Relaxed structures: amorphous SiO2/HfO2 with an oxide layer of 75% Ba and 25% Ac

Each slab has the added oxide between SiO2 below and HfO2 above. Learned potentials melted, quenched and relaxed it. DFT then relaxed only its middle, for up to 12 steps.

A slab (Ac2Ba6Hf24O105Si24), relaxed in r2SCAN:
161
Lattice="10.5 0 0 0 10.5 0 0 0 30" pbc="T T F"
O 5.676 0.878 5.265
O 5.989 3.707 5.397
O 4.788 8.552 5.481
O 7.83 5.786 5.673
O 5.156 6.067 6.027
Si 5.959 2.256 6.147
O -0.001 6.681 6.12
Si 5.198 10.013 6.084
Si 6.423 5.077 6.173
O 2.629 6.923 6.159
Si 4.192 7.309 6.387
O 2.158 2.069 6.541
O 1.403 4.589 6.536
Si 8.938 6.659 6.527
O 8.448 8.192 6.52
O 8.978 0.225 6.755
O 7.445 2.252 6.77
O 3.774 10.405 6.753
Si 1.363 6.176 6.86
O 10.113 2.678 7.063
O 6.44 9.789 7.105
O 4.737 2.256 7.247
Si 1.163 3.161 7.223
Si 3.377 1.341 7.337
Si 8.029 9.513 7.313
Si 8.837 1.728 7.368
O 6.666 4.734 7.767
O 8.926 6.031 8.038
O 4.245 7.67 7.984
O 1.363 6.406 8.488
O 6.693 7.176 8.608
Si 7.486 5.762 8.721
O 2.813 1.052 8.834
O 1.645 3.34 8.779
O 8.263 9.516 8.923
O 8.643 1.626 8.975
Ba 1.476 9.192 8.953
Si 5.213 7.354 9.225
Si 8.912 0.258 9.846
Si 2.496 2.421 9.799
O 5.247 8.799 9.956
O 10.454 0.02 10.063
Si 0.934 6.314 10.135
O 7.679 5.134 10.159
O 3.895 3.041 10.259
O 4.95 6.255 10.377
O 5.045 0.812 10.507
O 10.128 7.109 10.453
O 2.213 7.212 10.687
O 9.357 3.235 10.857
O 0.969 4.861 10.891
O 1.463 2.256 11.045
O 6.525 2.93 10.991
Si 4.794 9.844 11.068
O 8.074 0.502 11.206
Si 5.038 2.299 11.228
Si 7.847 3.873 11.193
Si 0.35 3.442 11.434
O 3.183 9.53 11.351
Si 5.15 6.351 12.049
Si 2.623 8.062 12.04
O 6.542 7.263 12.338
O 5.531 9.674 12.49
O 3.95 7.328 12.603
O 4.511 2.151 12.721
O 7.944 4.434 12.657
Si 8.284 0.449 12.811
O 5.103 4.996 12.817
Ba 9.321 6.616 12.869
O 8.171 9.273 13.035
O 0.37 3.445 13.052
O 1.512 8.386 13.093
Si 6.623 8.69 13.155
O 9.741 1.06 13.274
Ba 2.346 0.698 13.486
O 7.183 1.128 13.732
Si 10.179 2.426 14.194
Ac 6.234 3.428 14.336
O 6.414 8.52 14.719
O 8.932 3.079 14.918
O 0.842 1.855 15.138
O 7.521 5.599 15.143
Ba 2.534 5.646 15.837
O 0.141 4.834 16.132
Hf 6.667 7.117 16.139
Ba 7.91 0.47 16.271
O 4.365 3.079 16.293
Hf 8.78 4.637 16.504
O 4.879 6.668 16.529
O 7.488 3.014 16.906
O 1.933 7.705 17.192
O 6.749 8.838 17.449
O 8.165 6.523 17.472
Ba 0.944 2.592 17.752
Ac 4.181 8.444 18.141
Hf 4.463 3.193 18.201
O 9.072 1.255 18.392
O 2.907 4.575 18.356
O 9.276 4.1 18.54
O 2.216 9.928 18.584
O 6.122 4.274 18.729
O 9.606 9.038 18.72
O 5.941 1.544 18.769
Hf 7.708 2.772 18.947
Hf 7.862 7.945 18.934
Hf 1.041 8.206 18.858
O 3.243 1.932 19.189
O 0.438 6.373 19.445
O 5.877 7.236 19.432
O 2.797 7.318 19.786
Hf 9.585 0.245 20.115
O 0.645 1.436 20.145
Hf 2.469 5.408 20.135
Hf 2.41 0.468 20.234
Hf 9.619 5.159 20.237
Hf 6.194 5.5 20.287
O 8.133 6.545 20.328
Hf 6.212 0.326 20.351
O 7.632 9.403 20.51
O 7.871 1.458 20.601
O 4.37 9.936 20.56
O 7.775 4.083 20.723
O 4.32 4.596 20.709
O 0.791 9.417 20.734
O 0.872 4.229 20.767
O 2.561 0.181 22.374
O 6.061 0.184 22.375
O 9.554 0.186 22.375
O 2.562 5.431 22.373
O 6.06 5.434 22.373
O 9.553 5.435 22.374
O 2.566 2.905 22.565
O 6.066 2.908 22.571
O 9.565 2.909 22.571
O 2.567 8.155 22.566
O 6.067 8.158 22.571
O 9.564 8.16 22.571
Hf 0.816 4.021 22.857
Hf 4.316 4.022 22.858
Hf 7.814 4.025 22.86
Hf 0.816 9.271 22.858
Hf 4.317 9.272 22.859
Hf 7.814 9.275 22.862
Hf 2.566 1.436 23.957
Hf 6.066 1.437 23.96
Hf 9.564 1.439 23.96
Hf 2.566 6.685 23.956
Hf 6.066 6.685 23.959
Hf 9.564 6.688 23.959
O 0.812 0.142 24.327
O 4.316 0.142 24.33
O 7.811 0.146 24.335
O 0.812 5.392 24.325
O 4.315 5.391 24.329
O 7.811 5.395 24.332
O 0.818 2.583 24.384
O 4.313 2.584 24.384
O 7.817 2.587 24.386
O 0.818 7.833 24.383
O 4.315 7.833 24.385
O 7.817 7.836 24.387

A slab (Ac2Ba6Hf24O105Si24), relaxed in r2SCAN:
161
Lattice="10.5 0 0 0 10.5 0 0 0 30" pbc="T T F"
O 8.543 4.627 5.431
O 1.223 1.496 5.463
O 0.797 4.043 5.455
O 10.306 6.548 5.453
O 3.434 2.932 5.747
O 5.775 4.204 5.692
O 0.224 9.252 5.791
Si 10.056 5 5.936
Si 1.808 2.898 6.071
Si 1.114 0.074 6.244
Si 7.151 4.893 6.255
O 6.842 6.506 6.287
O 2.092 7.518 6.284
Si 0.482 7.724 6.335
O 2.669 10.062 6.297
Si 4.738 3.371 6.649
O 4.549 8.046 6.593
Si 3.081 8.616 6.931
Si 5.918 7.465 7.224
O 5.706 2.26 7.42
O 0.391 0.531 7.612
O 10.038 4.964 7.567
O 1.788 3.089 7.709
O 7.397 4.171 7.702
O 6.677 8.809 7.706
O 8.363 1.619 7.797
O 4.088 4.281 7.846
O 0.072 7.45 7.911
Si 7.131 2.637 8.187
Si 9.507 0.617 8.419
O 5.611 6.534 8.517
O 2.691 8.867 8.496
O 8.942 9.605 8.524
Si 2.647 4.184 8.581
O 1.87 5.605 8.571
Si 0.286 5.98 8.591
Si 7.537 9.067 9.052
O 6.938 2.553 9.786
O 9.634 1.171 9.916
O 7.536 7.72 9.902
O 2.804 3.416 10.014
Si 2.568 9.512 9.952
O 7.032 10.314 10.029
O 10.196 5.84 10.064
Si 6.11 6.906 10.059
O 3.651 0.215 10.185
O 1.081 10.103 10.178
O 4.937 7.826 10.648
Si 7.033 1.277 10.803
Si 0.117 0.58 11.083
O 2.7 8.442 11.145
O 6.588 5.931 11.307
O 0.858 1.996 11.438
Si 2.224 2.869 11.422
Si 4.167 0.621 11.673
O 5.663 1.188 11.678
Ba 0.249 7.592 11.783
O 8.09 1.62 11.942
Ba 8.966 4.045 11.984
Si 4.15 8.163 12.099
O 3.285 1.893 12.221
O 1.843 4.219 12.188
O 10.046 10.206 12.285
O 4.172 9.795 12.622
Si 6.821 6.707 12.802
O 3.242 7.031 12.955
O 5.668 7.848 12.99
O 8.205 7.5 13.088
Ba 7.698 10.136 13.484
O 0.246 5.706 13.597
Si 1.303 4.513 13.714
O 6.717 5.453 13.824
O 0.702 3.189 14.373
O 2.76 4.872 14.5
Si 3.155 6.473 14.479
O 7.643 3.176 14.841
Si 6.988 4.571 15.269
O 4.381 7.105 15.287
O 1.941 7.099 15.389
Ba 3.566 2.223 15.655
Ba 10.064 7.751 15.651
Ac 9.65 2.043 15.852
O 5.559 4.651 16.048
O 8.078 5.514 16.073
Ac 6.538 7.681 16.074
O 8.474 9.833 16.123
O 1.675 9.62 16.197
O 4.736 9.509 16.506
Hf 3.124 8.352 16.598
O 1.406 1.818 16.739
Ba 1.456 4.889 17.357
O 9.792 3.623 17.718
O 3.548 3.645 17.809
O 3.659 6.595 17.839
Hf 1.419 0.19 17.942
O 9.877 6.466 17.927
O 3.464 0.994 18.077
O 6.734 0.959 18.14
O 9.947 1.056 18.074
O 6.803 3.73 18.098
O 6.671 6.343 18.107
O 6.757 8.928 18.09
Hf 5.09 4.842 18.227
Hf 8.415 4.989 18.305
O 10.446 9.122 18.388
Hf 8.481 10.141 18.383
O 2.773 9.012 18.512
Hf 5.086 10.263 18.484
Hf 3.225 2.445 19.552
Hf 10.214 2.464 19.591
O 1.456 3.496 19.598
Hf 10.121 7.542 19.597
Hf 6.779 2.379 19.652
Hf 3.367 7.459 19.673
Hf 6.724 7.607 19.697
O 4.995 3.522 19.837
O 8.526 3.57 19.914
O 8.438 8.747 19.888
O 4.996 8.757 19.861
O 1.463 0.96 19.956
O 1.484 6.677 19.977
O 5.02 1.007 20.121
O 8.449 0.971 20.084
O 4.986 6.178 20.066
O 8.454 6.221 20.066
O 3.229 2.148 21.74
O 6.734 2.148 21.74
O 10.223 2.152 21.745
O 3.239 7.403 21.745
O 6.733 7.401 21.749
O 10.232 7.404 21.754
O 3.233 4.875 21.931
O 6.732 4.874 21.94
O 10.23 4.878 21.943
O 3.229 10.123 21.939
O 6.732 10.12 21.941
O 10.228 10.123 21.946
Hf 1.479 0.74 22.228
Hf 4.981 0.737 22.223
Hf 8.479 0.741 22.229
Hf 1.483 5.994 22.23
Hf 4.983 5.992 22.228
Hf 8.48 5.993 22.235
Hf 3.231 3.405 23.322
Hf 6.73 3.401 23.326
Hf 10.229 3.405 23.33
Hf 3.232 8.654 23.332
Hf 6.73 8.653 23.336
Hf 10.23 8.656 23.339
O 1.478 2.113 23.696
O 4.981 2.109 23.692
O 8.476 2.11 23.703
O 1.489 7.362 23.704
O 4.982 7.359 23.705
O 8.48 7.361 23.711
O 1.484 4.553 23.752
O 4.978 4.551 23.752
O 8.478 4.552 23.759
O 1.48 9.805 23.76
O 4.98 9.803 23.756
O 8.478 9.804 23.764

A slab (Ac2Ba6Hf24O105Si24), relaxed in r2SCAN:
161
Lattice="10.5 0 0 0 10.5 0 0 0 30" pbc="T T F"
O 4.267 8.167 5.321
O 4.216 2.88 5.45
O 5.078 5.465 5.375
O 3.462 0.288 5.564
O 1.594 2.156 5.843
O 9.48 2.924 5.761
O 6.843 3.628 5.814
Si 5.203 6.975 6
O 1.657 8.867 5.96
Si 3.172 1.799 6.121
Si 5.261 3.991 6.075
O 6.788 7.422 6.103
Si 3.259 9.254 6.072
O 10.28 0.239 6.197
O 8.656 5.58 6.284
O 9.494 8.159 6.333
Si 0.085 1.847 6.393
Si 8.335 3.964 6.388
Si 0.212 9.227 6.684
Si 8.275 7.118 6.764
O 4.516 6.729 7.44
O 3.715 9.208 7.642
O 3.427 1.845 7.732
O 4.916 3.97 7.687
O 0.013 2.103 7.994
O 8.313 3.641 7.969
O 0.502 9.185 8.302
O 8.092 7.309 8.385
Si 3.869 7.798 8.44
Si 4.4 2.756 8.66
Si 9.313 2.744 8.862
O 2.362 7.375 8.868
O 5.733 1.923 9.055
Si 1.02 8.068 9.34
O 10.494 6.843 9.383
O 8.305 1.681 9.619
O 4.841 7.93 9.728
Si 8.938 7.045 9.777
O 10.037 3.721 9.915
Ba 6.076 5.348 9.884
O 3.52 3.062 9.982
Si 6.823 1.847 10.301
O 8.338 5.776 10.452
O 8.91 8.522 10.512
O 1.385 8.838 10.673
O 1.858 0.946 11.024
O 6.235 0.703 11.215
Si 2.651 2.393 11.305
O 6.896 3.185 11.282
Si 4.963 7.75 11.4
Si 10.456 4.04 11.456
O 1.423 3.392 11.594
O 6.56 7.355 11.624
Si 1.318 10.064 11.692
O 4.18 6.434 11.762
O 0.136 5.514 12.095
Si 8.979 8.967 12.059
O 4.953 9.206 12.082
O 10.258 9.986 12.275
O 9.305 3.292 12.364
O 3.642 2.356 12.53
Si 6.123 10.258 12.531
O 7.726 9.834 12.61
Si 7.746 3.622 12.694
O 7.361 5.204 12.88
O 8.8 7.593 12.938
O 2.332 9.689 12.878
Si 7.346 6.833 12.967
Si 0.536 5.925 13.65
O 1.008 7.501 13.586
Ba 4.192 4.689 13.759
O 5.818 0.22 14.015
O 7.303 2.954 14.063
Si 2.113 8.567 14.082
O 1.84 5.124 14.172
O 6.517 7.145 14.315
O 3.559 7.969 14.494
Ba 3.452 0.957 14.747
O 9.898 5.571 14.735
Ba 8.347 0.714 15.013
O 1.515 9.536 15.222
Hf 5.241 8.168 15.678
O 3.271 3.177 15.911
Ba 7.841 4.974 16.009
Ac 1.303 4.418 16.448
O 6.824 9.219 16.472
O 9.768 2.888 16.734
O 4.17 9.533 16.745
O 5.019 6.64 16.838
O 9.356 9.94 17.075
Ac 0.929 8.943 17.396
O 0.236 6.556 17.545
Ba 4.413 2.549 18.148
Hf 7.788 9.582 18.116
O 5.861 4.603 18.501
O 2.793 0.437 18.599
O 8.015 1.187 18.566
O 3.062 4.804 18.607
Hf 9.482 2.624 18.66
O 8.41 4.483 18.708
O 3.044 7.775 18.717
Hf 4.258 9.518 18.709
Hf 4.646 6.154 18.829
O 8.461 7.682 18.8
O 5.786 0.236 19.053
O 0.424 4.143 19.119
Hf 9.772 5.976 19.147
O 5.739 8.095 19.094
O 0.319 1.443 19.438
O 0.84 9.31 19.976
Hf 1.834 0.681 20.311
Hf 6.972 4.339 20.252
Hf 2.035 4.49 20.292
Hf 7.053 1.118 20.392
Hf 7.189 7.641 20.426
O 5.85 2.693 20.457
O 0.748 6.277 20.469
Hf 2.044 7.832 20.47
O 5.899 6.046 20.555
O 7.827 9.624 20.587
O 2.767 2.602 20.69
O 8.451 2.663 20.761
O 3.299 6.096 20.849
O 3.346 9.545 20.837
O 8.468 6.052 20.865
O 2.017 0.854 22.492
O 7.267 0.851 22.492
O 2.017 4.352 22.493
O 7.265 4.353 22.494
O 7.267 7.849 22.491
O 2.017 7.853 22.491
O 4.545 0.854 22.693
O 9.797 0.85 22.692
O 9.795 4.348 22.693
O 4.545 4.356 22.692
O 4.546 7.854 22.69
O 9.796 7.851 22.689
Hf 3.434 2.604 22.976
Hf 8.684 2.599 22.977
Hf 3.434 6.105 22.977
Hf 8.685 6.1 22.976
Hf 3.434 9.602 22.977
Hf 8.685 9.601 22.976
Hf 0.773 0.849 24.079
Hf 6.02 0.852 24.079
Hf 0.771 4.348 24.079
Hf 6.019 4.353 24.08
Hf 0.77 7.849 24.078
Hf 6.022 7.852 24.078
O 2.068 2.601 24.449
O 7.315 2.601 24.448
O 2.068 9.601 24.449
O 7.317 9.604 24.448
O 4.874 2.605 24.505
O 10.127 2.598 24.504
O 2.068 6.103 24.45
O 4.877 6.106 24.503
O 7.319 6.104 24.451
O 10.128 6.099 24.501
O 4.876 9.602 24.503
O 10.127 9.599 24.503

A slab (Ac2Ba6Hf24O105Si24), relaxed in r2SCAN:
161
Lattice="10.5 0 0 0 10.5 0 0 0 30" pbc="T T F"
O 6.141 0.869 5.333
O 5.346 5.989 5.512
O 4.824 8.987 5.454
O 8.602 1.873 5.62
O 6.362 3.542 5.56
O 3.577 0.885 5.954
Si 7.016 2.098 5.96
Si 4.957 0.007 6.062
O 0.947 1.643 6.094
O 10.083 3.88 6.083
O 9.335 6.486 6.144
Si 5.143 7.518 6.122
O 1.465 5.712 6.188
Si 9.977 2.309 6.429
Si 5.979 4.816 6.49
Si 10.425 5.354 6.64
O 6.708 7.78 6.602
O 1.809 9.721 6.746
Si 2.174 0.802 6.774
Si 7.979 6.825 7.02
O 3.753 7.246 6.985
O 7.331 5.355 7.209
Si 2.366 6.455 7.339
O 6.782 2.084 7.573
O 5.356 10.391 7.659
O 5.014 4.557 7.77
O 1.222 7.476 7.884
O 9.706 1.882 7.976
Si 1.21 9.049 8.094
O 10.347 5.186 8.255
O 8.545 7.534 8.34
Si 6.513 0.741 8.43
O 2.41 1.189 8.37
O 10.334 9.829 8.369
O 7.905 10.429 8.449
O 2.702 5.34 8.466
Si 9.359 0.531 8.81
Si 4.13 4.897 9.087
O 2.138 9.44 9.445
O 6.273 8.574 9.629
Si 7.68 7.885 9.739
Si 2.685 0.467 9.785
O 3.806 3.452 9.838
O 6.232 1.256 9.911
Si 10.458 4.881 9.877
O 4.828 5.82 10.117
O 1.363 4.188 10.216
O 9.567 1.024 10.341
O 9.434 3.699 10.44
Ba 6.687 3.855 10.495
O 4.083 0.171 10.563
O 7.417 6.456 10.619
O 2.003 1.615 10.672
Si 2.482 3.18 10.749
O 10.292 6.235 10.745
O 8.886 8.519 10.671
Ba 4.043 7.986 10.877
Si 5.44 0.858 11.294
Si 9.505 2.301 11.384
Si 9.788 7.536 11.658
O 5.276 2.179 12.12
O 6.251 10.196 12.106
O 8.163 2.226 12.22
O 2.611 3.406 12.334
Si 7.164 6.523 12.25
O 0.237 2.17 12.449
O 0.373 8.355 12.437
O 6.008 7.655 12.652
O 6.698 5.119 12.808
O 8.624 7.054 12.8
Si 1.672 2.419 13.24
Si 5.909 9.164 13.338
O 2.383 0.958 13.462
O 4.309 9.5 13.591
Ba 9.463 10.094 13.817
Ac 6.76 2.903 14.223
Si 3.529 0.247 14.419
O 1.383 3.158 14.607
O 8.874 4.463 14.641
O 6.869 9.171 14.596
O 4.614 1.316 14.971
Hf 10.419 4.144 15.724
Ba 7.681 6.431 15.7
O 2.782 10.076 15.672
O 7.854 1.232 15.831
O 6.114 4.383 16.098
O 1.542 5.211 16.436
O 9.964 9.799 16.378
O 10.283 2.417 16.557
Ba 5.796 10.378 16.824
Ba 2.571 2.3 16.939
Hf 9.208 0.896 17.208
O 9.29 4.95 17.363
Ac 1.647 9.15 17.587
Hf 5.799 4.342 17.967
O 3.861 4.338 18.165
Hf 2.171 5.513 18.222
O 3.704 0.386 18.339
O 0.729 0.811 18.303
O 6.621 6.239 18.257
O 6.144 2.415 18.434
O 3.428 7.127 18.357
O 0.618 6.947 18.519
O 7.674 0.207 18.724
O 1.084 4.057 19.12
Hf 9.679 4.343 19.128
O 9.259 2.357 19.227
O 7.455 4.22 19.78
O 8.304 8.048 19.946
O 0.136 9.399 19.945
Hf 7.313 2.168 19.987
Hf 7.265 6.292 20.08
O 5.405 8.942 20.123
Hf 3.871 0.137 20.2
Hf 0.243 0.859 20.156
O 2.737 9.033 20.167
Hf 3.844 7.42 20.267
Hf 0.187 7.484 20.333
Hf 7.298 9.663 20.393
O 9.326 5.846 20.643
O 5.814 0.885 20.803
O 2.114 0.999 20.847
O 5.451 6.169 20.847
O 2.03 6.448 20.76
O 8.759 0.651 20.941
O 0.301 2.238 22.487
O 3.794 2.241 22.485
O 7.302 2.238 22.484
O 0.3 7.487 22.482
O 3.794 7.49 22.482
O 7.302 7.488 22.48
O 0.305 4.96 22.678
O 3.802 4.964 22.677
O 7.304 4.962 22.672
O 0.304 10.211 22.677
O 3.802 10.215 22.676
O 7.304 10.213 22.678
Hf 2.052 0.832 22.97
Hf 5.554 0.83 22.968
Hf 9.055 0.829 22.97
Hf 2.053 6.081 22.969
Hf 5.555 6.079 22.963
Hf 9.055 6.079 22.965
Hf 0.304 3.494 24.071
Hf 3.803 3.497 24.069
Hf 7.305 3.496 24.065
Hf 0.303 8.743 24.067
Hf 3.802 8.746 24.067
Hf 7.304 8.742 24.065
O 2.052 2.205 24.442
O 5.552 2.205 24.436
O 9.054 2.202 24.44
O 2.05 7.454 24.438
O 5.553 7.454 24.431
O 9.052 7.451 24.435
O 2.055 4.647 24.498
O 5.556 4.645 24.492
O 9.052 4.645 24.494
O 2.054 9.896 24.496
O 5.553 9.894 24.495
O 9.054 9.892 24.497

A slab (Ac2Ba6Hf24O105Si24), relaxed in r2SCAN:
161
Lattice="10.5 0 0 0 10.5 0 0 0 30" pbc="T T F"
O 1.266 4.502 5.377
O 0.423 7.21 5.485
O 9.204 5.132 5.554
O 2.024 1.841 5.702
O 6.231 4.824 5.742
O 7.524 7.031 5.81
O 1.295 9.807 5.77
Si 0.225 5.643 5.941
O 9.134 9.117 5.925
O 6.347 9.361 5.891
O 3.734 3.728 6.086
Si 7.704 5.474 6.148
Si 2.143 3.384 6.206
Si 0.193 8.676 6.21
O 3.873 10.435 6.294
Si 2.305 0.413 6.436
Si 7.675 8.526 6.372
Si 4.957 4.532 6.77
Si 5.14 9.681 6.967
O 4.251 5.845 7.408
O 0.579 5.734 7.535
O 1.551 3.405 7.748
O 7.866 5.01 7.697
O 4.654 8.32 7.706
O 0.396 8.59 7.802
O 2.048 0.667 8.019
O 5.615 3.677 7.987
O 7.579 8.41 7.997
O 5.914 10.472 8.168
O 7.849 2.363 8.436
Si 7.139 3.821 8.516
Si 4.088 7.032 8.496
Si 1.022 4.642 8.659
O 2.556 7.418 8.846
Si 7.001 9.549 8.992
Si 1.189 8.236 9.15
O 8.365 10.455 9.218
Si 1.951 0.625 9.604
O 10.379 4.077 9.644
O 2.362 4.953 9.592
Si 7.998 1.434 9.755
O 4.594 6.601 9.939
O 1.562 9.596 9.973
O 0.826 1.637 10.086
O 6.766 3.997 10.139
O 3.339 1.06 10.295
O 0.417 7.335 10.252
O 6.516 9.068 10.47
O 6.641 1.121 10.6
Si 3.432 5.649 10.62
Si 10.439 2.834 10.724
O 8.976 2.124 10.806
O 4.422 4.637 11.363
Si 5.851 3.782 11.518
Si 6.322 10.316 11.522
O 2.483 6.416 11.707
Si 3.882 1.181 11.82
Si 0.82 6.806 11.758
O 4.971 2.393 11.94
O 4.782 10.299 12.036
O 0.363 3.107 12.211
O 10.387 5.652 12.225
O 6.752 4.003 12.796
O 0.861 7.935 12.936
O 7.211 10.441 12.857
O 2.821 1.282 12.985
Ba 2.657 4.032 13.434
Ba 0.23 0.874 13.504
O 9.146 9.052 13.629
Ac 9.197 4.472 13.956
Ba 3.851 8.201 13.995
Si 7.633 9.454 14.124
Si 10.365 8.126 14.277
O 6.532 8.318 14.311
O 4.43 5.875 14.399
O 8.591 2.074 14.605
Ba 5.889 2.143 14.659
O 0.777 3.825 14.914
O 9.67 6.888 15.012
O 0.837 9.127 15.098
O 7.778 10.192 15.573
O 4.031 3.706 15.79
Si 4.784 5.142 15.791
O 6.476 4.891 15.986
O 0.254 0.942 16.331
Hf 8.796 1.373 16.451
O 3.164 8.649 16.544
Ba 7.342 7.577 16.66
Hf 1.663 9.973 16.834
O 2.989 1.042 16.943
O 9.234 3.314 16.946
Ac 1.364 3.161 17.026
O 4.255 6.136 16.99
O 6.897 2.126 17.195
Hf 7.46 4.071 17.646
O 0.874 8.02 17.765
Hf 2.784 7.16 17.857
O 8.673 0.405 18.504
O 5.998 5.07 18.634
O 8.902 5.373 18.633
O 1.575 5.569 18.589
O 5.344 10.444 18.58
O 1.832 10.446 18.799
Hf 3.648 1.102 18.946
Hf 6.809 1.165 19.103
Hf 10.254 6.916 19.083
O 8.566 8.123 19.073
O 2.76 2.942 19.193
O 7.628 3.084 19.57
O 3.196 7.98 19.59
O 5.211 2.309 19.762
O 0.191 3.233 19.956
Hf 9.158 9.771 20.193
Hf 5.55 4.239 20.322
Hf 1.864 4.34 20.268
Ba 5.705 8.247 20.266
Hf 9.062 4.238 20.393
O 0.211 8.256 20.459
Hf 1.914 9.383 20.454
O 7.344 0.073 20.782
O 3.519 0.159 20.804
O 3.781 5.176 20.791
O 0.126 5.64 20.808
O 0.259 0.225 20.9
O 7.203 5.349 20.953
O 1.971 4.201 22.499
O 5.475 4.193 22.502
O 8.971 4.196 22.499
O 1.966 9.447 22.498
O 5.473 9.444 22.504
O 8.963 9.447 22.502
O 1.972 1.471 22.7
O 5.472 1.468 22.707
O 8.97 1.472 22.703
O 1.969 6.724 22.684
O 5.468 6.718 22.692
O 8.967 6.721 22.689
Hf 0.218 0.357 22.988
Hf 3.719 0.357 22.994
Hf 7.22 0.354 22.995
Hf 0.218 5.606 22.977
Hf 3.717 5.604 22.982
Hf 7.219 5.602 22.982
Hf 1.972 2.943 24.085
Hf 5.473 2.939 24.089
Hf 8.973 2.942 24.087
Hf 1.968 8.188 24.078
Hf 5.47 8.185 24.082
Hf 8.968 8.186 24.081
O 0.22 4.232 24.45
O 0.223 1.791 24.516
O 3.721 1.791 24.521
O 7.223 1.789 24.523
O 3.719 4.231 24.454
O 7.223 4.23 24.457
O 0.219 7.036 24.504
O 3.716 7.036 24.508
O 7.218 7.034 24.509
O 0.214 9.477 24.453
O 3.714 9.475 24.456
O 7.217 9.474 24.462

A slab (Ac2Ba6Hf24O105Si24), relaxed in r2SCAN:
161
Lattice="10.5 0 0 0 10.5 0 0 0 30" pbc="T T F"
O 4.432 2.27 5.292
O 1.666 3.479 5.408
O 6.175 0.134 5.577
O 9.395 3.806 5.636
O 7.003 2.709 5.709
Si 5.783 1.675 6.019
Si 3.135 2.977 6.024
O 8.606 9.774 5.96
O 6.801 7.912 6.233
O 7.207 5.324 6.252
O 0.163 8.031 6.283
Si 0.353 3.848 6.36
Si 7.929 3.869 6.362
Si 7.053 9.508 6.403
O 0.58 0.2 6.517
O 3.737 4.37 6.59
O 2.503 6.864 6.736
Si 10.016 9.482 6.7
O 2.725 1.775 7.03
O 0.433 5.36 6.976
Si 6.63 6.561 7.138
Si 0.928 6.899 7.189
Si 3.577 5.791 7.335
O 5.041 6.431 7.427
Si 1.262 1.297 7.52
O 0.365 2.667 7.506
O 5.627 1.62 7.653
O 8.175 3.65 7.949
O 6.676 9.743 7.976
O 9.646 9.429 8.268
O 7.392 6.573 8.583
Si 6.426 0.661 8.711
O 0.65 7.372 8.745
O 2.892 5.455 8.767
O 1.536 0.612 8.948
O 7.923 1.244 8.973
Si 8.186 2.801 9.304
Si 10.183 8.488 9.45
O 9.634 3.145 9.924
Si 7.869 6.677 10.143
O 5.739 0.697 10.16
O 8.955 7.855 10.248
O 6.957 3.131 10.344
Si 2.454 5.755 10.286
Si 1.395 0.162 10.513
O 0.924 5.176 10.472
O 2.605 7.346 10.544
O 0.38 9.398 10.566
Si 10.05 4.419 10.833
O 8.722 5.393 10.779
Si 5.952 2.041 11.105
O 6.645 7.015 11.109
O 2.778 9.994 11.065
O 4.468 2.658 11.19
O 3.52 5.035 11.233
O 0.761 1.291 11.482
Si 2.977 8.463 11.642
O 4.552 8.425 12.055
Si 3.72 3.735 12.167
O 10.223 3.691 12.297
O 2.296 3.077 12.471
Si 5.955 7.614 12.498
O 6.519 1.716 12.553
Si 0.837 2.49 12.597
O 2.041 8.254 12.933
O 6.801 8.756 13.244
O 5.628 6.35 13.395
O 4.592 3.916 13.492
Ba 7.297 4.176 13.468
Ac 4.95 0.104 13.735
O 2.387 5.65 13.687
O 0.529 2.026 14.104
O 2.621 0.385 14.25
Si 2.023 7.145 14.171
Ba 9.299 8.919 14.319
Hf 4.223 5.497 14.834
O 0.57 7.205 14.845
Si 1.448 1.031 15.104
O 3.343 7.419 15.146
O 8.477 4.007 15.706
O 0.345 10.481 15.688
O 5.951 5.364 15.898
O 5.083 10.323 15.962
O 3.197 4.426 16.12
Ba 0.528 4.781 16.07
O 7.909 0.187 16.378
O 1.991 1.872 16.38
O 5.467 2.634 16.44
Hf 7.017 4.006 16.957
Hf 3.538 2.79 17.24
Ba 6.731 7.651 17.285
O 9.378 8.435 17.251
Ba 3.15 8.977 17.302
Hf 9.633 0.001 17.371
Hf 6.168 0.786 17.363
O 9.965 1.835 18.166
O 7.176 2.429 18.354
O 0.611 6.204 18.361
O 7.376 5.26 18.456
O 4.573 7.089 18.48
O 5.62 9.787 18.538
O 4.447 1.449 18.613
O 0.817 9.634 18.607
O 2.983 3.757 18.823
Hf 10.198 7.815 18.992
O 8.344 10.438 19.13
O 8.192 7.613 19.54
Hf 8.707 1.998 19.641
O 9.089 3.868 20.138
O 3.25 9.109 20.143
Ac 1.157 4.629 20.16
Hf 4.753 0.097 20.258
Hf 8.114 5.643 20.316
Hf 4.51 7.436 20.336
Ba 5.025 3.683 20.357
Hf 1.203 10.32 20.516
Hf 7.98 9.303 20.703
O 6.027 8.895 20.841
O 10.111 8.975 20.76
O 2.869 1.065 20.921
O 6.43 1.192 20.914
O 10.181 1.179 20.905
O 6.256 6.165 20.946
O 3.013 6.255 20.946
O 9.94 6.333 20.875
O 1.164 5.041 22.58
O 4.663 5.044 22.578
O 8.173 5.043 22.58
O 1.165 10.291 22.579
O 4.667 10.295 22.579
O 8.173 10.291 22.58
O 1.165 2.32 22.776
O 4.661 2.322 22.772
O 8.162 2.32 22.777
O 1.161 7.569 22.779
O 4.661 7.571 22.776
O 8.159 7.569 22.778
Hf 2.913 1.208 23.063
Hf 6.411 1.21 23.064
Hf 9.913 1.206 23.063
Hf 2.91 6.459 23.065
Hf 6.409 6.458 23.066
Hf 9.91 6.456 23.066
Hf 1.164 3.793 24.165
Hf 4.662 3.794 24.163
Hf 8.165 3.793 24.164
Hf 1.162 9.044 24.165
Hf 4.662 9.044 24.164
Hf 8.162 9.043 24.165
O 2.912 5.089 24.537
O 6.413 5.087 24.535
O 9.915 5.088 24.539
O 2.912 10.339 24.536
O 6.414 10.338 24.534
O 9.914 10.337 24.537
O 2.914 2.647 24.589
O 6.41 2.648 24.589
O 9.914 2.647 24.587
O 2.913 7.899 24.59
O 6.408 7.897 24.592
O 9.909 7.896 24.59
